Relaxed structures from a DFT study of CH3CH2CH2C adsorbed on Si-terminated hexagonal MoSi2(10-11)

They can include metastable forms and reference structures, such as a clean host or a free molecule. Learned potentials proposed many of the starting structures, and made any amorphous part.

A slab (C4H7Mo18Si42), relaxed in rev-vdW-DF2 with the first 27 atoms held:
71
Lattice="10.3614 0 0 -1.1248 10.3002 0 0 0 25" pbc="T T F"
Si 4.466 0.665 6
Si 9.451 2.389 6.018
Si 7.545 4.098 6
Si 2.169 5.822 6.018
Si 0.262 7.532 6
Si 5.248 9.255 6.018
Si 1.502 1.751 6.596
Si 4.58 5.184 6.596
Si 7.659 8.617 6.596
Si 7.383 1.099 7.139
Mo 5.476 2.832 7.148
Si 0.1 4.532 7.139
Mo 8.555 6.265 7.148
Si 3.179 7.965 7.139
Mo 1.273 9.699 7.148
Mo 9.818 0.487 7.717
Mo 2.536 3.92 7.717
Mo 5.614 7.354 7.717
Si 3.408 1.566 8.296
Mo 8.417 3.292 8.287
Si 6.487 4.999 8.296
Mo 1.134 6.726 8.287
Si -0.796 8.433 8.296
Mo 4.213 10.159 8.287
Si 0.491 2.657 8.839
Si 3.57 6.09 8.839
Si 6.649 9.524 8.839
Si 4.452 3.804 9.348
Si 1.393 0.372 9.367
Si 6.359 2.104 9.429
Si 9.446 5.55 9.423
Si 7.545 7.242 9.376
Si 2.163 8.959 9.433
Si 8.767 1.481 10.067
Si 1.496 4.921 10.084
Si 4.576 8.33 10.095
Mo 2.357 2.558 10.476
Mo 5.434 5.955 10.509
Mo 8.488 9.43 10.485
Si 4.265 0.833 10.572
Si 7.358 4.235 10.567
Si 0.083 7.714 10.594
Mo 9.797 3.648 11.137
Mo 6.691 0.203 11.167
Mo 2.524 7.062 11.208
Mo 5.22 3.034 11.614
Mo 8.353 6.496 11.596
Mo 1.043 9.93 11.605
Si 3.374 4.696 11.85
Si 0.294 1.286 11.858
Si 6.461 8.152 11.869
Si 0.383 5.836 12.226
Si 3.463 9.323 12.233
Si 7.67 2.455 12.337
Si 3.185 1.733 12.843
Si 1.453 3.432 12.822
Si 9.372 8.616 12.824
Si 8.753 0.048 12.851
Si 6.477 5.243 12.91
Si 4.62 6.814 12.853
C 6.446 3.397 13.417
C 6.089 3.023 14.844
H 8.957 3.475 14.83
H 6.055 1.918 14.916
H 5.067 3.376 15.069
H 8.558 1.999 15.738
C 8.499 3.1 15.758
C 7.056 3.574 15.907
H 7.023 4.679 15.877
H 9.119 3.451 16.596
H 6.67 3.281 16.898

A slab (C4H7Mo18Si42), relaxed in rev-vdW-DF2 with the first 27 atoms held:
71
Lattice="10.3614 0 0 -1.1248 10.3002 0 0 0 25" pbc="T T F"
Si 4.466 0.665 6
Si 9.451 2.389 6.018
Si 7.545 4.098 6
Si 2.169 5.822 6.018
Si 0.262 7.532 6
Si 5.248 9.255 6.018
Si 1.502 1.751 6.596
Si 4.58 5.184 6.596
Si 7.659 8.617 6.596
Si 7.383 1.099 7.139
Mo 5.476 2.832 7.148
Si 0.1 4.532 7.139
Mo 8.555 6.265 7.148
Si 3.179 7.965 7.139
Mo 1.273 9.699 7.148
Mo 9.818 0.487 7.717
Mo 2.536 3.92 7.717
Mo 5.614 7.354 7.717
Si 3.408 1.566 8.296
Mo 8.417 3.292 8.287
Si 6.487 4.999 8.296
Mo 1.134 6.726 8.287
Si -0.796 8.433 8.296
Mo 4.213 10.159 8.287
Si 0.491 2.657 8.839
Si 3.57 6.09 8.839
Si 6.649 9.524 8.839
Si 1.391 0.372 9.381
Si 6.363 2.107 9.433
Si 4.479 3.801 9.367
Si 9.438 5.538 9.426
Si 7.553 7.23 9.374
Si 2.154 8.98 9.44
Si 8.761 1.467 10.063
Si 1.483 4.906 10.055
Si 4.553 8.349 10.08
Mo 2.341 2.571 10.479
Mo 5.425 5.998 10.489
Mo 8.506 9.412 10.476
Si 4.267 0.848 10.608
Si 7.353 4.28 10.595
Si 0.087 7.686 10.629
Mo 2.533 7.041 11.133
Mo 6.696 0.201 11.16
Mo 9.789 3.591 11.159
Mo 5.244 3.064 11.629
Mo 8.36 6.49 11.613
Mo 1.052 9.937 11.64
Si 0.263 1.234 11.806
Si 3.406 4.722 11.814
Si 6.538 8.193 11.78
Si 7.659 2.406 12.224
Si 0.351 5.741 12.234
Si 3.45 9.281 12.248
Si 3.184 1.808 12.848
Si 1.379 3.433 12.815
Si 6.326 5.149 12.84
Si 4.738 7.007 12.819
Si 9.361 8.607 12.839
Si 8.755 0.029 12.852
C 2.035 5.359 13.098
C 2.301 5.726 14.563
H 2.597 6.787 14.642
H 3.156 5.138 14.942
H 0.233 6.089 15.083
H 0.778 4.439 15.415
C 1.086 5.5 15.47
C 1.369 5.887 16.918
H 1.646 6.95 16.994
H 2.2 5.295 17.33
H 0.489 5.722 17.555

A slab (C4H7Mo18Si42), relaxed in rev-vdW-DF2 with the first 27 atoms held:
71
Lattice="10.3614 0 0 -1.1248 10.3002 0 0 0 25" pbc="T T F"
Si 4.466 0.665 6
Si 9.451 2.389 6.018
Si 7.545 4.098 6
Si 2.169 5.822 6.018
Si 0.262 7.532 6
Si 5.248 9.255 6.018
Si 1.502 1.751 6.596
Si 4.58 5.184 6.596
Si 7.659 8.617 6.596
Si 7.383 1.099 7.139
Mo 5.476 2.832 7.148
Si 0.1 4.532 7.139
Mo 8.555 6.265 7.148
Si 3.179 7.965 7.139
Mo 1.273 9.699 7.148
Mo 9.818 0.487 7.717
Mo 2.536 3.92 7.717
Mo 5.614 7.354 7.717
Si 3.408 1.566 8.296
Mo 8.417 3.292 8.287
Si 6.487 4.999 8.296
Mo 1.134 6.726 8.287
Si -0.796 8.433 8.296
Mo 4.213 10.159 8.287
Si 0.491 2.657 8.839
Si 3.57 6.09 8.839
Si 6.649 9.524 8.839
Si 1.399 0.369 9.368
Si 6.362 2.105 9.426
Si 4.476 3.796 9.374
Si 9.438 5.545 9.441
Si 7.55 7.239 9.379
Si 2.158 8.975 9.434
Si 8.769 1.474 10.06
Si 1.475 4.917 10.08
Si 4.556 8.334 10.062
Mo 2.35 2.566 10.486
Mo 5.426 5.979 10.475
Mo 8.498 9.435 10.477
Si 4.275 0.848 10.595
Si 7.371 4.253 10.629
Si 0.063 7.714 10.608
Mo 9.818 3.61 11.136
Mo 6.708 0.157 11.155
Mo 2.492 7.069 11.16
Mo 5.284 3.056 11.614
Mo 8.334 6.504 11.638
Mo 1.038 9.933 11.63
Si 0.32 1.287 11.83
Si 3.465 4.761 11.78
Si 6.419 8.099 11.805
Si 7.64 2.307 12.237
Si 3.455 9.276 12.224
Si 0.369 5.846 12.251
Si 3.247 1.719 12.839
Si 1.657 3.581 12.807
Si 6.278 5.175 12.836
Si 9.339 8.674 12.847
Si 7.524 10.288 12.817
Si 4.55 6.898 12.852
C 9.307 1.895 13.129
C 9.623 2.245 14.589
H 0.056 3.013 14.632
H 6.865 1.348 14.752
H 7.991 3.627 14.888
H 10.06 1.355 15.079
C 8.428 2.753 15.405
C 7.348 1.707 15.677
H 7.768 0.831 16.196
H 6.548 2.125 16.306
H 8.814 3.132 16.366

A slab (C4H7Mo18Si42), relaxed in rev-vdW-DF2 with the first 27 atoms held:
71
Lattice="10.3614 0 0 -1.1248 10.3002 0 0 0 25" pbc="T T F"
Si 4.466 0.665 6
Si 9.451 2.389 6.018
Si 7.545 4.098 6
Si 2.169 5.822 6.018
Si 0.262 7.532 6
Si 5.248 9.255 6.018
Si 1.502 1.751 6.596
Si 4.58 5.184 6.596
Si 7.659 8.617 6.596
Si 7.383 1.099 7.139
Mo 5.476 2.832 7.148
Si 0.1 4.532 7.139
Mo 8.555 6.265 7.148
Si 3.179 7.965 7.139
Mo 1.273 9.699 7.148
Mo 9.818 0.487 7.717
Mo 2.536 3.92 7.717
Mo 5.614 7.354 7.717
Si 3.408 1.566 8.296
Mo 8.417 3.292 8.287
Si 6.487 4.999 8.296
Mo 1.134 6.726 8.287
Si -0.796 8.433 8.296
Mo 4.213 10.159 8.287
Si 0.491 2.657 8.839
Si 3.57 6.09 8.839
Si 6.649 9.524 8.839
Si 1.396 0.363 9.376
Si 6.356 2.109 9.44
Si 4.471 3.804 9.378
Si 9.442 5.542 9.432
Si 7.558 7.236 9.366
Si 2.156 8.973 9.428
Si 8.758 1.481 10.078
Si 1.477 4.9 10.06
Si 4.562 8.342 10.059
Mo 2.347 2.546 10.473
Mo 5.42 6.003 10.477
Mo 8.507 9.432 10.487
Si 4.294 0.818 10.636
Si 7.346 4.284 10.601
Si 0.071 7.715 10.595
Mo 6.744 0.168 11.151
Mo 9.773 3.634 11.156
Mo 2.504 7.024 11.157
Mo 5.253 3.073 11.635
Mo 8.324 6.497 11.627
Mo 1.08 9.924 11.616
Si 0.379 1.325 11.787
Si 3.337 4.664 11.802
Si 6.478 8.145 11.809
Si 7.655 2.428 12.237
Si 0.375 5.838 12.223
Si 3.428 9.165 12.254
Si 8.938 0.138 12.817
Si 3.196 1.75 12.835
Si 1.463 3.466 12.85
Si 6.267 5.239 12.847
Si 4.456 6.854 12.809
Si 9.405 8.586 12.839
C 5.116 8.788 13.103
H 6.392 0.946 14.441
C 5.417 9.095 14.576
H 6.504 9.041 14.765
H 4.905 0.152 14.949
C 6.004 0.133 15.079
H 4.976 8.288 15.194
C 6.365 0.396 16.537
H 7.458 0.42 16.672
H 5.964 1.362 16.876
H 4.838 9.913 17.197

A slab (C4H7Mo18Si42), relaxed in rev-vdW-DF2 with the first 27 atoms held:
71
Lattice="10.3614 0 0 -1.1248 10.3002 0 0 0 25" pbc="T T F"
Si 4.466 0.665 6
Si 9.451 2.389 6.018
Si 7.545 4.098 6
Si 2.169 5.822 6.018
Si 0.262 7.532 6
Si 5.248 9.255 6.018
Si 1.502 1.751 6.596
Si 4.58 5.184 6.596
Si 7.659 8.617 6.596
Si 7.383 1.099 7.139
Mo 5.476 2.832 7.148
Si 0.1 4.532 7.139
Mo 8.555 6.265 7.148
Si 3.179 7.965 7.139
Mo 1.273 9.699 7.148
Mo 9.818 0.487 7.717
Mo 2.536 3.92 7.717
Mo 5.614 7.354 7.717
Si 3.408 1.566 8.296
Mo 8.417 3.292 8.287
Si 6.487 4.999 8.296
Mo 1.134 6.726 8.287
Si -0.796 8.433 8.296
Mo 4.213 10.159 8.287
Si 0.491 2.657 8.839
Si 3.57 6.09 8.839
Si 6.649 9.524 8.839
Si 1.373 0.371 9.349
Si 6.367 2.116 9.422
Si 4.466 3.809 9.375
Si 9.445 5.526 9.433
Si 7.551 7.239 9.367
Si 2.155 8.971 9.429
Si 8.778 1.488 10.084
Si 1.497 4.898 10.095
Si 4.563 8.348 10.066
Mo 2.354 2.524 10.507
Mo 5.41 5.997 10.486
Mo 8.513 9.425 10.476
Si 4.278 0.802 10.567
Si 7.365 4.281 10.594
Si 0.062 7.701 10.573
Mo 6.718 0.215 11.14
Mo 9.807 3.629 11.209
Mo 2.488 7.07 11.167
Mo 5.274 3.063 11.594
Mo 8.326 6.497 11.605
Mo 1.016 9.902 11.615
Si 0.295 1.264 11.85
Si 3.381 4.718 11.869
Si 6.451 8.152 11.856
Si 7.665 2.405 12.226
Si 0.385 5.89 12.233
Si 3.47 9.319 12.337
Si 8.735 0 12.822
Si 6.292 5.181 12.825
Si 9.34 8.603 12.843
Si 3.403 1.804 12.911
Si 1.546 3.377 12.854
Si 4.549 6.912 12.853
C 2.248 10.263 13.419
H 1.528 8.806 14.815
C 1.91 9.842 14.839
H 5.308 1.345 15.05
H 2.203 0.165 15.219
H 3.874 9.2 15.467
C 3.098 9.907 15.814
C 4.835 0.995 15.981
H 4.072 1.737 16.269
H 5.61 0.993 16.761
H 2.752 9.533 16.793
